Relaxed surfaces of CaNi5Si3 (Pnma)

Miller indices refer to the conventional cell with roughly a = 18.8 Å, b = 3.8 Å, c = 6.7 Å. A slab's termination, or an adsorbate's site, needn't be the most stable one. Unless it was free, the lattice is the bulk crystal's, which may come from another functional.

A (312) slab (16 Ca, 80 Ni and 48 Si atoms), relaxed in r2SCAN:
144
Lattice="10.0108 0 0 -1.602 20.0207 0 0 0 23.5279" pbc="T T F"
Si 9.071 8.625 7.518
Si 5.803 18.649 7.491
Ca 1.864 9.773 7.73
Ca -1.399 19.718 7.823
Ni 3.816 2.948 7.989
Si 4.637 8.608 7.995
Si 1.363 18.573 7.959
Si 1.705 2.342 8.076
Si 3.442 12.317 8.093
Ni 5.551 12.999 8.108
Ca 8.417 13.89 8.148
Ni 2.348 16.638 8.108
Ni 3.618 19.23 8.104
Ca 6.789 3.865 8.16
Ni 5.545 6.645 8.203
Ni 6.92 9.144 8.2
Ni 4.66 16.95 8.286
Ni 7.397 0.713 8.371
Ni 8.014 6.852 8.369
Ni 0.52 7.098 8.408
Ni 3.027 7.067 8.378
Ni 9.118 10.739 8.39
Ni -0.136 16.918 8.446
Ni 7.168 17.013 8.415
Ni 1.286 12.759 8.51
Ni 9.612 2.896 8.57
Si 3.983 5.066 8.598
Si 5.268 1.368 8.724
Ni 1.627 4.508 8.728
Ni 3.031 0.632 8.829
Si 6.973 11.334 8.791
Si 1.035 14.953 8.757
Si 5.757 15.136 8.786
Si 9.358 5.119 8.885
Ni 4.754 10.648 8.883
Ni 3.391 14.4 8.916
Si 3.167 17.805 9.812
Si 6.514 7.651 9.905
Si 8.888 1.296 10.027
Si 0.628 11.297 10.09
Si 8.568 17.606 10.136
Ni 1.112 1.882 10.223
Si 1.881 7.764 10.153
Ni 2.857 11.99 10.269
Ni 0.858 18.378 10.343
Ni 4.222 8.251 10.417
Ca 9.195 8.761 10.397
Ca 5.901 18.737 10.367
Ni 2.8 5.723 10.518
Ni 5.281 5.782 10.54
Ni -0.452 15.605 10.508
Ni 6.691 1.854 10.579
Ni 6.435 9.893 10.622
Ni 8.42 11.775 10.606
Ni 7.08 15.749 10.605
Ni 4.479 15.954 10.607
Ni 1.934 16.052 10.56
Ni 3.151 19.996 10.567
Ca 3.936 2.986 10.738
Ni 7.875 5.897 10.659
Ni 0.357 6.047 10.682
Ca 5.643 12.973 10.816
Ni 8.885 3.428 10.987
Si 1.24 4.028 11.016
Ni 0.723 13.411 11.048
Ni -1.329 19.689 11.145
Si 2.562 0.414 11.158
Ni 1.991 9.743 11.219
Si 4.246 10.381 11.179
Si 2.988 14.182 11.176
Si 6.587 4.062 11.295
Si 8.358 13.903 11.358
Si 3.825 6.709 12.233
Si 0.452 16.888 12.17
Si 6.166 0.39 12.349
Ni 8.42 1.027 12.309
Si 7.85 10.357 12.37
Ni 0.128 11.102 12.382
Si 5.821 16.609 12.352
Si 9.172 6.742 12.512
Ni 1.527 7.342 12.541
Ni 8.087 17.381 12.479
Ca 3.166 17.818 12.711
Ni 0.044 4.724 12.846
Ca 6.476 7.784 12.79
Ni 3.976 0.878 12.906
Ni 2.537 4.873 12.869
Ni 3.721 8.916 12.949
Ni 4.331 14.838 12.921
Ni 1.73 15.042 12.923
Ni 0.39 19.016 12.922
Ni 5.131 4.989 12.988
Ni 7.612 5.047 13.01
Ni 5.659 10.795 12.961
Ni 6.876 14.739 12.967
Ni -0.749 15.186 13.02
Ca 1.216 2.009 13.131
Ni 6.19 2.519 13.111
Ca 2.909 12.054 13.161
Ni 7.952 12.413 13.185
Ni -0.711 8.888 13.305
Ni 5.953 18.801 13.259
Si 8.531 3.006 13.375
Si 0.242 13.185 13.392
Si 8.182 19.494 13.438
Si 1.524 9.474 13.501
Si 3.898 3.119 13.623
Si 5.642 12.986 13.716
Ni 5.657 0.123 14.645
Si 1.054 5.651 14.643
Ni 5.419 16.391 14.612
Ni 7.38 10.139 14.699
Si 3.052 15.655 14.742
Si 1.837 19.457 14.737
Ni 8.785 6.262 14.8
Si 5.144 9.403 14.804
Si 7.775 15.838 14.771
Si 6.428 5.704 14.93
Ni 0.799 7.874 14.958
Ni 7.524 18.032 15.018
Ni 1.294 0.031 15.138
Ni -0.119 3.673 15.12
Ni 7.384 3.704 15.149
Ni 1.642 13.778 15.112
Ni -1.065 13.873 15.082
Ni 2.398 3.918 15.159
Ni 3.015 10.057 15.157
Ni 4.149 13.841 15.242
Ni 3.492 1.626 15.328
Ni 4.867 4.125 15.325
Ca 3.622 6.905 15.368
Ni 5.191 11.561 15.424
Ni 6.461 14.153 15.42
Ca 0.392 16.901 15.38
Ni 3.259 17.793 15.419
Si 5.368 18.474 15.435
Si 5.775 2.163 15.533
Ni 6.596 7.822 15.539
Si 8.707 8.428 15.452
Si 7.447 12.218 15.569
Ca 0.198 11.074 15.705
Ca 8.548 0.997 15.797
Si 1.341 2.146 16.01
Si 3.006 12.142 16.037

A (312) slab with C added as an adsorbate (1 C, 16 Ca, 80 Ni and 48 Si atoms), relaxed in r2SCAN with the first 72 atoms held:
145
Lattice="10.0108 0 0 -1.602 20.0207 0 0 0 23.5279" pbc="T T F"
Si 5.803 18.649 6.241
Si 9.071 8.625 6.268
Ca 1.864 9.773 6.48
Ca -1.399 19.718 6.573
Ni 3.816 2.948 6.739
Si 4.637 8.608 6.745
Si 1.363 18.573 6.709
Si 1.705 2.342 6.826
Si 3.442 12.317 6.843
Ca 6.789 3.865 6.91
Ni 5.551 12.999 6.858
Ca 8.417 13.89 6.898
Ni 2.348 16.638 6.858
Ni 3.618 19.23 6.854
Ni 5.545 6.645 6.953
Ni 6.92 9.144 6.95
Ni 4.66 16.95 7.036
Ni 7.397 0.713 7.121
Ni 8.014 6.852 7.119
Ni 3.027 7.067 7.128
Ni 9.118 10.739 7.14
Ni 0.52 7.098 7.158
Ni -0.136 16.918 7.196
Ni 7.168 17.013 7.165
Ni 9.612 2.896 7.32
Si 3.983 5.066 7.348
Ni 1.286 12.759 7.26
Si 5.268 1.368 7.474
Ni 1.627 4.508 7.478
Si 6.973 11.334 7.541
Si 1.035 14.953 7.507
Si 5.757 15.136 7.536
Ni 3.031 0.632 7.579
Si 9.358 5.119 7.635
Ni 4.754 10.648 7.633
Ni 3.391 14.4 7.666
Si 3.167 17.805 8.562
Si 6.514 7.651 8.655
Si 8.888 1.296 8.777
Si 0.628 11.297 8.84
Si 1.881 7.764 8.903
Si 8.568 17.606 8.886
Ni 1.112 1.882 8.973
Ni 2.857 11.99 9.019
Ca 9.195 8.761 9.147
Ni 0.858 18.378 9.093
Ca 5.901 18.737 9.117
Ni 4.222 8.251 9.167
Ni 6.691 1.854 9.329
Ni 2.8 5.723 9.268
Ni 5.281 5.782 9.29
Ni -0.452 15.605 9.258
Ni 1.934 16.052 9.31
Ni 3.151 19.996 9.317
Ni 7.875 5.897 9.409
Ni 0.357 6.047 9.432
Ni 6.435 9.893 9.372
Ni 8.42 11.775 9.356
Ni 7.08 15.749 9.355
Ni 4.479 15.954 9.357
Ca 3.936 2.986 9.488
Ca 5.643 12.973 9.566
Ni 8.885 3.428 9.737
Si 1.24 4.028 9.766
Ni 0.723 13.411 9.798
Si 2.562 0.414 9.908
Si 4.246 10.381 9.929
Si 2.988 14.182 9.926
Ni -1.329 19.689 9.895
Si 6.587 4.062 10.045
Ni 1.991 9.743 9.969
Si 8.358 13.903 10.108
Si 0.452 16.885 10.92
Si 3.807 6.728 10.995
Si 6.163 0.389 11.097
Ni 8.416 1.019 11.051
Si 7.866 10.369 11.125
Ni 0.141 11.112 11.146
Si 5.816 16.622 11.096
Ni 8.089 17.369 11.233
Si 9.163 6.725 11.287
Ni 1.504 7.345 11.281
Ca 6.466 7.789 11.546
Ca 3.163 17.831 11.454
Ni 0.013 4.695 11.585
Ni 2.515 4.878 11.625
Ni 3.973 0.88 11.655
Ni 5.102 4.985 11.731
Ni 3.742 8.964 11.717
Ni 5.682 10.825 11.712
Ni 6.888 14.769 11.713
Ni 4.332 14.857 11.665
Ni 1.739 15.044 11.673
Ni 0.387 19.013 11.67
Ni 7.579 5.038 11.759
Ni -0.733 15.171 11.769
Ca 1.203 2.004 11.881
Ni 6.169 2.519 11.853
Ca 2.931 12.06 11.919
Ni 7.959 12.435 11.937
Ni 5.951 18.803 12.009
Si 8.504 2.993 12.12
Ni 9.284 8.878 12.065
Si 1.501 9.457 12.204
Si 0.268 13.173 12.159
Si 8.177 19.488 12.182
Si 3.877 3.119 12.37
Si 5.668 13.029 12.461
Ni 5.653 0.122 13.392
Si 0.999 5.574 13.396
Ni 5.44 16.395 13.359
Ni 7.414 10.158 13.458
Si 3.051 15.691 13.483
Si 7.805 15.847 13.517
Si 1.83 19.459 13.481
Ni 8.721 6.181 13.576
Si 5.209 9.449 13.562
Si 6.375 5.69 13.683
Ni 0.673 7.762 13.761
Ni 7.532 18.039 13.771
Ni 1.283 0.015 13.889
Ni -0.152 3.626 13.878
Ni 7.358 3.701 13.893
Ni 2.374 3.894 13.921
Ni 1.672 13.815 13.863
Ni -1.006 13.892 13.851
Ni 3.162 10.167 14.01
Ni 4.216 13.939 13.991
Ni 3.478 1.624 14.075
Ni 4.828 4.113 14.084
Ca 3.566 6.949 14.118
C 1.894 8.978 14.126
Si 8.596 8.369 14.17
Ni 5.249 11.636 14.172
Ni 6.522 14.159 14.178
Ca 0.401 16.913 14.151
Ni 3.259 17.811 14.169
Si 5.371 18.476 14.183
Si 5.761 2.159 14.275
Ni 6.515 7.798 14.318
Si 7.522 12.235 14.333
Ca 0.249 11.026 14.478
Ca 8.53 0.992 14.55
Si 1.326 2.118 14.768
Si 3.088 12.278 14.803

A (312) slab with C added as an adsorbate (1 C, 16 Ca, 80 Ni and 48 Si atoms), relaxed in r2SCAN with the first 72 atoms held:
145
Lattice="10.0108 0 0 -1.602 20.0207 0 0 0 23.5279" pbc="T T F"
Si 5.803 18.649 6.241
Si 9.071 8.625 6.268
Ca 1.864 9.773 6.48
Ca -1.399 19.718 6.573
Ni 3.816 2.948 6.739
Si 4.637 8.608 6.745
Si 1.363 18.573 6.709
Si 1.705 2.342 6.826
Si 3.442 12.317 6.843
Ca 6.789 3.865 6.91
Ni 5.551 12.999 6.858
Ca 8.417 13.89 6.898
Ni 2.348 16.638 6.858
Ni 3.618 19.23 6.854
Ni 5.545 6.645 6.953
Ni 6.92 9.144 6.95
Ni 4.66 16.95 7.036
Ni 7.397 0.713 7.121
Ni 8.014 6.852 7.119
Ni 3.027 7.067 7.128
Ni 9.118 10.739 7.14
Ni 0.52 7.098 7.158
Ni -0.136 16.918 7.196
Ni 7.168 17.013 7.165
Ni 9.612 2.896 7.32
Si 3.983 5.066 7.348
Ni 1.286 12.759 7.26
Si 5.268 1.368 7.474
Ni 1.627 4.508 7.478
Si 6.973 11.334 7.541
Si 1.035 14.953 7.507
Si 5.757 15.136 7.536
Ni 3.031 0.632 7.579
Si 9.358 5.119 7.635
Ni 4.754 10.648 7.633
Ni 3.391 14.4 7.666
Si 3.167 17.805 8.562
Si 6.514 7.651 8.655
Si 8.888 1.296 8.777
Si 0.628 11.297 8.84
Si 1.881 7.764 8.903
Si 8.568 17.606 8.886
Ni 1.112 1.882 8.973
Ni 2.857 11.99 9.019
Ca 9.195 8.761 9.147
Ni 0.858 18.378 9.093
Ca 5.901 18.737 9.117
Ni 4.222 8.251 9.167
Ni 6.691 1.854 9.329
Ni 2.8 5.723 9.268
Ni 5.281 5.782 9.29
Ni -0.452 15.605 9.258
Ni 1.934 16.052 9.31
Ni 3.151 19.996 9.317
Ni 7.875 5.897 9.409
Ni 0.357 6.047 9.432
Ni 6.435 9.893 9.372
Ni 8.42 11.775 9.356
Ni 7.08 15.749 9.355
Ni 4.479 15.954 9.357
Ca 3.936 2.986 9.488
Ca 5.643 12.973 9.566
Ni 8.885 3.428 9.737
Si 1.24 4.028 9.766
Ni 0.723 13.411 9.798
Si 2.562 0.414 9.908
Si 4.246 10.381 9.929
Si 2.988 14.182 9.926
Ni -1.329 19.689 9.895
Si 6.587 4.062 10.045
Ni 1.991 9.743 9.969
Si 8.358 13.903 10.108
Si 0.448 16.866 10.924
Si 3.828 6.725 10.977
Si 6.163 0.414 11.111
Ni 8.418 1.044 11.069
Si 7.855 10.358 11.122
Ni 0.128 11.102 11.135
Si 5.788 16.598 11.105
Si 9.174 6.731 11.248
Ni 8.073 17.322 11.207
Ni 1.524 7.351 11.301
Ca 6.483 7.79 11.535
Ca 3.108 17.873 11.489
Ni 0.079 4.717 11.604
Ni 2.555 4.889 11.598
Ni 0.345 18.997 11.64
Ni 3.991 0.909 11.672
Ni 5.164 5.026 11.727
Ni 3.722 8.922 11.703
Ni 5.663 10.796 11.709
Ni 6.865 14.737 11.708
Ni 4.316 14.833 11.67
Ni 1.732 15.04 11.679
Ni 7.644 5.029 11.76
Ni -0.752 15.163 11.772
Ni 6.237 2.555 11.862
Ca 2.913 12.053 11.911
Ni 7.952 12.416 11.939
Ca 1.286 1.936 12.018
Ni 5.867 18.769 12.018
Ni 9.299 8.874 12.062
Si 8.052 19.423 12.068
Si 8.604 3.001 12.153
Si 1.52 9.492 12.243
Si 0.248 13.178 12.152
Si 3.948 3.179 12.343
Si 5.639 12.987 12.463
Si 1.108 5.725 13.35
Ni 5.667 0.155 13.421
Ni 7.392 10.148 13.447
Ni 5.381 16.4 13.357
Ni 8.836 6.304 13.531
Si 3.062 15.68 13.503
Si 7.756 15.827 13.505
Si 5.153 9.405 13.555
Si 1.736 19.582 13.569
Si 6.497 5.719 13.677
Ni 0.847 7.932 13.733
Ni -1.068 13.873 13.839
Ni 7.48 17.995 13.753
Ni -0.023 3.729 13.88
Ni 7.517 3.743 13.935
Ni 2.527 4.061 13.906
Ni 3.013 10.047 13.912
Ni 1.649 13.782 13.864
Ni -0.616 19.448 13.858
Ni 4.996 4.108 14.05
Ni 4.142 13.843 13.984
Ni 3.699 1.82 14.135
Ca 3.691 6.888 14.144
Si 8.744 8.454 14.228
Ni 5.186 11.559 14.17
Ni 6.451 14.156 14.167
Ca 0.407 16.797 14.2
Ni 3.204 17.852 14.155
Si 5.335 18.479 14.214
Si 5.968 2.175 14.323
Ni 6.633 7.842 14.28
Si 7.439 12.223 14.321
C 2.078 0.764 14.449
Ca 0.204 11.093 14.472
Ca 8.707 0.991 14.579
Si 3.012 12.14 14.789
Si 1.497 2.426 14.974

A (312) slab with C added as an adsorbate (1 C, 16 Ca, 80 Ni and 48 Si atoms), relaxed in r2SCAN with the first 72 atoms held:
145
Lattice="10.0108 0 0 -1.602 20.0207 0 0 0 23.5279" pbc="T T F"
Si 5.803 18.649 6.241
Si 9.071 8.625 6.268
Ca 1.864 9.773 6.48
Ca -1.399 19.718 6.573
Ni 3.816 2.948 6.739
Si 4.637 8.608 6.745
Si 1.363 18.573 6.709
Si 1.705 2.342 6.826
Si 3.442 12.317 6.843
Ca 6.789 3.865 6.91
Ni 5.551 12.999 6.858
Ca 8.417 13.89 6.898
Ni 2.348 16.638 6.858
Ni 3.618 19.23 6.854
Ni 5.545 6.645 6.953
Ni 6.92 9.144 6.95
Ni 4.66 16.95 7.036
Ni 7.397 0.713 7.121
Ni 8.014 6.852 7.119
Ni 3.027 7.067 7.128
Ni 9.118 10.739 7.14
Ni 0.52 7.098 7.158
Ni -0.136 16.918 7.196
Ni 7.168 17.013 7.165
Ni 9.612 2.896 7.32
Si 3.983 5.066 7.348
Ni 1.286 12.759 7.26
Si 5.268 1.368 7.474
Ni 1.627 4.508 7.478
Si 6.973 11.334 7.541
Si 1.035 14.953 7.507
Si 5.757 15.136 7.536
Ni 3.031 0.632 7.579
Si 9.358 5.119 7.635
Ni 4.754 10.648 7.633
Ni 3.391 14.4 7.666
Si 3.167 17.805 8.562
Si 6.514 7.651 8.655
Si 8.888 1.296 8.777
Si 0.628 11.297 8.84
Si 1.881 7.764 8.903
Si 8.568 17.606 8.886
Ni 1.112 1.882 8.973
Ni 2.857 11.99 9.019
Ca 9.195 8.761 9.147
Ni 0.858 18.378 9.093
Ca 5.901 18.737 9.117
Ni 4.222 8.251 9.167
Ni 6.691 1.854 9.329
Ni 2.8 5.723 9.268
Ni 5.281 5.782 9.29
Ni -0.452 15.605 9.258
Ni 1.934 16.052 9.31
Ni 3.151 19.996 9.317
Ni 7.875 5.897 9.409
Ni 0.357 6.047 9.432
Ni 6.435 9.893 9.372
Ni 8.42 11.775 9.356
Ni 7.08 15.749 9.355
Ni 4.479 15.954 9.357
Ca 3.936 2.986 9.488
Ca 5.643 12.973 9.566
Ni 8.885 3.428 9.737
Si 1.24 4.028 9.766
Ni 0.723 13.411 9.798
Si 2.562 0.414 9.908
Si 4.246 10.381 9.929
Si 2.988 14.182 9.926
Ni -1.329 19.689 9.895
Si 6.587 4.062 10.045
Ni 1.991 9.743 9.969
Si 8.358 13.903 10.108
Si 0.432 16.908 10.932
Si 3.822 6.723 10.979
Si 6.177 0.403 11.102
Ni 8.43 1.034 11.082
Si 7.847 10.35 11.121
Ni 0.117 11.09 11.128
Si 5.807 16.588 11.112
Si 9.163 6.737 11.246
Ni 8.063 17.362 11.211
Ni 1.517 7.345 11.303
Ca 6.473 7.787 11.536
Ca 3.156 17.819 11.468
Ni 0.055 4.727 11.596
Ni 2.543 4.889 11.6
Ni 4.002 0.909 11.66
Ni 5.144 5.015 11.733
Ni 3.714 8.919 11.7
Ni 5.654 10.786 11.711
Ni 6.845 14.707 11.705
Ni 4.299 14.823 11.67
Ni 1.699 15.034 11.661
Ni 0.416 19.07 11.707
Ni 7.623 5.037 11.763
Ni -0.773 15.181 11.777
Ca 1.239 2.018 11.893
Ni 6.204 2.547 11.864
Ca 2.891 12.048 11.907
Ni 7.934 12.404 11.936
Ni 5.923 18.779 12.017
Si 8.563 3.003 12.147
Ni 9.286 8.871 12.063
Si 0.222 13.171 12.134
Si 8.145 19.462 12.14
Si 1.509 9.483 12.239
Si 3.925 3.167 12.357
Si 5.614 12.97 12.466
Ni 5.726 0.159 13.404
Si 1.081 5.717 13.354
Ni 7.373 10.123 13.447
Ni 5.366 16.33 13.365
Ni 8.811 6.293 13.532
Si 2.99 15.638 13.49
Si 7.738 15.726 13.53
Si 1.948 19.514 13.503
Si 5.134 9.393 13.555
Si 6.46 5.712 13.677
Ni 0.825 7.925 13.734
Ni -1.077 13.827 13.842
Ni 7.379 17.875 13.774
Ni -0.063 3.73 13.869
Ni 7.46 3.734 13.927
Ni 2.479 4.036 13.9
Ni 2.994 10.034 13.91
Ni 1.609 13.758 13.862
Ni 1.535 0.208 14.01
Ni 4.112 13.829 13.982
Ni 3.589 1.733 14.081
Ni 4.932 4.121 14.069
Ca 3.654 6.898 14.149
Ca 0.316 17.001 14.114
C -1.355 19.062 14.057
Si 8.72 8.439 14.227
Ni 5.162 11.546 14.172
Ni 6.422 14.091 14.198
Ni 3.194 17.764 14.189
Si 5.268 18.423 14.174
Si 5.882 2.185 14.321
Ni 6.607 7.827 14.287
Si 7.432 12.182 14.325
Ca 0.193 11.066 14.47
Ca 8.622 0.974 14.559
Si 1.456 2.319 14.796
Si 2.987 12.126 14.786

A (312) slab with O added as an adsorbate (16 Ca, 80 Ni, 1 O and 48 Si atoms), relaxed in r2SCAN with the first 72 atoms held:
145
Lattice="10.0108 0 0 -1.602 20.0207 0 0 0 23.5279" pbc="T T F"
Si 5.803 18.649 6.241
Si 9.071 8.625 6.268
Ca 1.864 9.773 6.48
Ca -1.399 19.718 6.573
Ni 3.816 2.948 6.739
Si 4.637 8.608 6.745
Si 1.363 18.573 6.709
Si 1.705 2.342 6.826
Si 3.442 12.317 6.843
Ca 6.789 3.865 6.91
Ni 5.551 12.999 6.858
Ca 8.417 13.89 6.898
Ni 2.348 16.638 6.858
Ni 3.618 19.23 6.854
Ni 5.545 6.645 6.953
Ni 6.92 9.144 6.95
Ni 4.66 16.95 7.036
Ni 7.397 0.713 7.121
Ni 8.014 6.852 7.119
Ni 3.027 7.067 7.128
Ni 9.118 10.739 7.14
Ni 0.52 7.098 7.158
Ni -0.136 16.918 7.196
Ni 7.168 17.013 7.165
Ni 9.612 2.896 7.32
Si 3.983 5.066 7.348
Ni 1.286 12.759 7.26
Si 5.268 1.368 7.474
Ni 1.627 4.508 7.478
Si 6.973 11.334 7.541
Si 1.035 14.953 7.507
Si 5.757 15.136 7.536
Ni 3.031 0.632 7.579
Si 9.358 5.119 7.635
Ni 4.754 10.648 7.633
Ni 3.391 14.4 7.666
Si 3.167 17.805 8.562
Si 6.514 7.651 8.655
Si 8.888 1.296 8.777
Si 0.628 11.297 8.84
Si 1.881 7.764 8.903
Si 8.568 17.606 8.886
Ni 1.112 1.882 8.973
Ni 2.857 11.99 9.019
Ca 9.195 8.761 9.147
Ni 0.858 18.378 9.093
Ca 5.901 18.737 9.117
Ni 4.222 8.251 9.167
Ni 6.691 1.854 9.329
Ni 2.8 5.723 9.268
Ni 5.281 5.782 9.29
Ni -0.452 15.605 9.258
Ni 1.934 16.052 9.31
Ni 3.151 19.996 9.317
Ni 7.875 5.897 9.409
Ni 0.357 6.047 9.432
Ni 6.435 9.893 9.372
Ni 8.42 11.775 9.356
Ni 7.08 15.749 9.355
Ni 4.479 15.954 9.357
Ca 3.936 2.986 9.488
Ca 5.643 12.973 9.566
Ni 8.885 3.428 9.737
Si 1.24 4.028 9.766
Ni 0.723 13.411 9.798
Si 2.562 0.414 9.908
Si 4.246 10.381 9.929
Si 2.988 14.182 9.926
Ni -1.329 19.689 9.895
Si 6.587 4.062 10.045
Ni 1.991 9.743 9.969
Si 8.358 13.903 10.108
Si 0.448 16.889 10.921
Si 3.826 6.711 10.983
Si 6.166 0.398 11.103
Ni 8.424 1.026 11.066
Si 7.852 10.356 11.122
Ni 0.128 11.1 11.132
Si 5.814 16.604 11.102
Ni 8.077 17.362 11.221
Si 9.171 6.739 11.254
Ni 1.526 7.341 11.299
Ca 6.477 7.785 11.538
Ca 3.158 17.823 11.459
Ni 3.987 0.898 11.65
Ni 0.055 4.728 11.584
Ni 2.54 4.873 11.625
Ni 5.145 5 11.731
Ni 3.722 8.917 11.7
Ni 5.66 10.795 11.711
Ni 6.871 14.736 11.714
Ni 4.326 14.835 11.67
Ni 1.727 15.041 11.672
Ni 0.365 19.024 11.7
Ni 7.628 5.032 11.762
Ni -0.752 15.182 11.769
Ca 1.237 1.993 11.902
Ni 6.199 2.533 11.859
Ca 2.909 12.054 11.911
Ni 7.952 12.413 11.937
Ni 5.93 18.798 12.009
Si 8.551 2.991 12.145
Ni 9.299 8.882 12.059
Si 0.241 13.183 12.142
Si 1.523 9.48 12.247
Si 8.155 19.468 12.164
Si 3.908 3.144 12.366
Si 5.641 12.984 12.465
Ni 5.649 0.132 13.404
Si 1.068 5.678 13.377
Ni 7.382 10.141 13.449
Ni 5.403 16.387 13.364
Ni 8.801 6.283 13.538
Si 3.048 15.659 13.492
Si 7.767 15.825 13.517
Si 1.824 19.485 13.469
Si 5.145 9.401 13.555
Si 6.453 5.707 13.676
Ni 0.816 7.898 13.719
Ni 7.499 18.013 13.747
Ni -0.109 3.716 13.848
Ni -1.064 13.87 13.835
Ni 7.416 3.706 13.917
Ni 2.417 3.948 13.932
Ni 3.013 10.054 13.908
Ni 1.641 13.778 13.862
Ni -0.364 19.936 13.928
Ni 4.146 13.842 13.988
Ni 3.504 1.664 14.06
Ni 4.898 4.132 14.065
Ca 3.641 6.895 14.124
Ca 0.387 16.895 14.112
Si 8.718 8.44 14.213
Ni 5.19 11.56 14.173
Ni 6.457 14.147 14.173
Ni 3.233 17.808 14.158
Si 5.348 18.47 14.186
Si 5.799 2.172 14.282
Ni 6.61 7.827 14.284
Si 7.447 12.217 14.322
Ca 0.201 11.08 14.46
Ca 8.556 0.969 14.657
Si 1.348 2.257 14.834
Si 3.007 12.141 14.786
O 0.614 0.933 15.479

A (312) slab with O added as an adsorbate (16 Ca, 80 Ni, 1 O and 48 Si atoms), relaxed in r2SCAN with the first 72 atoms held:
145
Lattice="10.0108 0 0 -1.602 20.0207 0 0 0 23.5279" pbc="T T F"
Si 5.803 18.649 6.241
Si 9.071 8.625 6.268
Ca 1.864 9.773 6.48
Ca -1.399 19.718 6.573
Ni 3.816 2.948 6.739
Si 4.637 8.608 6.745
Si 1.363 18.573 6.709
Si 1.705 2.342 6.826
Si 3.442 12.317 6.843
Ca 6.789 3.865 6.91
Ni 5.551 12.999 6.858
Ca 8.417 13.89 6.898
Ni 2.348 16.638 6.858
Ni 3.618 19.23 6.854
Ni 5.545 6.645 6.953
Ni 6.92 9.144 6.95
Ni 4.66 16.95 7.036
Ni 7.397 0.713 7.121
Ni 8.014 6.852 7.119
Ni 3.027 7.067 7.128
Ni 9.118 10.739 7.14
Ni 0.52 7.098 7.158
Ni -0.136 16.918 7.196
Ni 7.168 17.013 7.165
Ni 9.612 2.896 7.32
Si 3.983 5.066 7.348
Ni 1.286 12.759 7.26
Si 5.268 1.368 7.474
Ni 1.627 4.508 7.478
Si 6.973 11.334 7.541
Si 1.035 14.953 7.507
Si 5.757 15.136 7.536
Ni 3.031 0.632 7.579
Si 9.358 5.119 7.635
Ni 4.754 10.648 7.633
Ni 3.391 14.4 7.666
Si 3.167 17.805 8.562
Si 6.514 7.651 8.655
Si 8.888 1.296 8.777
Si 0.628 11.297 8.84
Si 1.881 7.764 8.903
Si 8.568 17.606 8.886
Ni 1.112 1.882 8.973
Ni 2.857 11.99 9.019
Ca 9.195 8.761 9.147
Ni 0.858 18.378 9.093
Ca 5.901 18.737 9.117
Ni 4.222 8.251 9.167
Ni 6.691 1.854 9.329
Ni 2.8 5.723 9.268
Ni 5.281 5.782 9.29
Ni -0.452 15.605 9.258
Ni 1.934 16.052 9.31
Ni 3.151 19.996 9.317
Ni 7.875 5.897 9.409
Ni 0.357 6.047 9.432
Ni 6.435 9.893 9.372
Ni 8.42 11.775 9.356
Ni 7.08 15.749 9.355
Ni 4.479 15.954 9.357
Ca 3.936 2.986 9.488
Ca 5.643 12.973 9.566
Ni 8.885 3.428 9.737
Si 1.24 4.028 9.766
Ni 0.723 13.411 9.798
Si 2.562 0.414 9.908
Si 4.246 10.381 9.929
Si 2.988 14.182 9.926
Ni -1.329 19.689 9.895
Si 6.587 4.062 10.045
Ni 1.991 9.743 9.969
Si 8.358 13.903 10.108
Si 0.449 16.893 10.913
Si 3.825 6.709 10.983
Si 6.165 0.387 11.104
Ni 8.406 1.016 11.067
Si 7.851 10.36 11.123
Ni 0.128 11.103 11.134
Si 5.82 16.61 11.104
Si 9.169 6.741 11.256
Ni 1.525 7.34 11.294
Ni 8.081 17.374 11.287
Ca 6.475 7.784 11.54
Ca 3.163 17.813 11.455
Ni 0.047 4.724 11.598
Ni 2.538 4.875 11.617
Ni 3.977 0.886 11.651
Ni 5.135 4.991 11.739
Ni 3.718 8.915 11.7
Ni 5.658 10.792 11.711
Ni 6.875 14.734 11.697
Ni 4.335 14.832 11.668
Ni 1.732 15.041 11.673
Ni 0.392 19.022 11.663
Ni 7.617 5.039 11.762
Ni -0.737 15.177 11.752
Ca 1.219 2.013 11.878
Ni 6.195 2.525 11.851
Ca 2.911 12.053 11.911
Ni 7.957 12.417 11.947
Si 8.537 2.995 12.14
Ni 9.297 8.886 12.059
Ni 5.949 18.791 12.075
Si 1.521 9.476 12.25
Si 0.247 13.183 12.151
Si 8.183 19.503 12.178
Si 3.905 3.123 12.37
Si 5.638 12.983 12.46
Ni 5.39 16.438 13.345
Ni 5.664 0.115 13.376
Si 1.059 5.654 13.395
Ni 8.79 6.283 13.538
Ni 7.378 10.148 13.454
Si 3.062 15.657 13.494
Si 7.769 15.881 13.45
Si 1.848 19.461 13.474
Si 5.143 9.402 13.555
Si 6.44 5.699 13.681
Ni 0.807 7.88 13.712
Ni 1.324 0.062 13.848
Ni -1.075 13.904 13.827
Ni 7.62 18.058 13.817
Ni -0.103 3.677 13.871
Ni 7.407 3.704 13.909
Ni 2.415 3.925 13.906
Ni 3.011 10.055 13.908
Ni 1.647 13.781 13.86
Ni 4.153 13.843 13.999
Ni 3.526 1.634 14.076
Ni 4.887 4.109 14.074
Ca 3.634 6.894 14.121
Ni 6.46 14.194 14.13
Ca 0.413 16.898 14.111
Si 8.711 8.44 14.209
Ni 5.188 11.561 14.172
Ni 3.26 17.797 14.153
Si 5.818 2.145 14.261
Ni 6.601 7.823 14.285
Si 7.432 12.243 14.318
Si 5.34 18.496 14.303
Ca 0.188 11.085 14.45
Ca 8.589 0.955 14.727
Si 1.37 2.156 14.755
Si 3.003 12.141 14.784
O 6.564 18.886 15.322
